Relaxed point defects in RuIr3O8 (Immm)

Each is one defect in a periodic cell, named by the atoms that it adds and removes. Nearby atoms may have rearranged, and its site needn't be the most stable one. Unless it was free, the lattice is the bulk crystal's, which may come from another functional.

One O vacancy (Ir24O63Ru8, net moment 2.9 μB), relaxed in r2SCAN:
95
Lattice="6.301 6.3425 -6.3464 6.301 6.3425 6.3464 6.301 -6.3425 6.3464" pbc="T T T"
O 6.324 6.342 -4.399
Ir 6.307 3.175 -3.173
O 4.727 4.389 -3.174
O 7.908 4.39 -3.205
Ir 7.956 6.342 -3.228
O 6.305 6.342 -1.965
O 9.451 6.342 -1.982
O 3.15 3.166 -1.213
O 6.304 3.164 -1.215
O 9.451 3.168 -1.222
Ru 0.01 0 0.01
Ru 6.291 0 0.01
Ir 9.451 0 -0.001
O 7.869 1.215 0.002
O 11.034 1.215 0.002
Ir 4.719 3.166 0.005
Ir 7.883 3.17 0.002
Ir 11.02 3.17 0.002
O 7.874 5.124 -0.007
O 11.029 5.124 -0.007
Ru 6.306 6.342 -0.02
Ir 9.451 6.342 -0.002
O 7.874 7.561 -0.007
O 11.029 7.561 -0.007
Ir 11.02 9.515 0.002
O 1.579 1.215 0.071
O 4.722 1.215 0.071
Ir 3.15 0 0.185
O 6.302 3.177 1.218
O 9.451 3.172 1.224
O 12.601 3.177 1.218
O 9.451 9.513 1.224
O 12.601 9.508 1.218
O 6.278 0 1.948
O 6.307 6.342 1.948
O 12.595 6.342 1.948
O 9.451 0 1.956
O 9.451 6.342 1.962
O 4.694 -1.953 3.141
Ir 4.646 0 3.119
O 4.694 1.953 3.141
O 14.209 1.953 3.141
Ir 6.295 -3.167 3.173
Ru 9.451 -3.17 3.178
O 7.875 -1.954 3.173
Ir 7.857 0 3.165
Ir 11.046 0 3.165
O 7.875 1.954 3.173
O 11.028 1.954 3.173
Ir 6.295 3.167 3.173
Ru 9.451 3.17 3.178
Ir 12.607 3.167 3.173
O 4.725 4.391 3.175
O 7.879 4.386 3.184
O 11.024 4.386 3.184
O 14.178 4.391 3.175
Ir 7.875 6.342 3.191
Ir 11.028 6.342 3.191
Ir 14.166 6.342 3.172
O 11.024 8.299 3.184
O 14.178 8.294 3.175
O 6.296 0 4.382
O 9.451 0 4.378
O 6.307 6.342 4.402
O 9.451 6.342 4.43
O 12.596 6.342 4.402
O 15.752 6.342 4.388
O 6.298 -3.179 5.132
O 6.298 3.179 5.132
O 9.451 3.176 5.133
O 12.605 3.179 5.132
O 15.752 3.175 5.125
O 7.87 -1.217 6.332
O 11.033 -1.217 6.332
Ru 6.296 0 6.327
Ir 9.451 0 6.339
O 7.87 1.217 6.332
O 11.033 1.217 6.332
Ir 14.184 3.172 6.349
O 14.17 5.127 6.348
O 17.335 5.127 6.348
Ir 7.882 -3.176 6.352
Ir 7.882 3.176 6.352
Ir 11.02 3.176 6.352
O 7.88 5.127 6.417
O 11.023 5.127 6.417
O 9.451 -3.159 7.57
O 9.451 3.159 7.57
O 12.603 3.166 7.565
O 9.451 0 8.298
Ru 9.451 -3.161 9.516
Ir 11.038 0 9.518
O 11.026 1.952 9.522
O 14.18 1.957 9.531
Ru 9.451 3.161 9.516
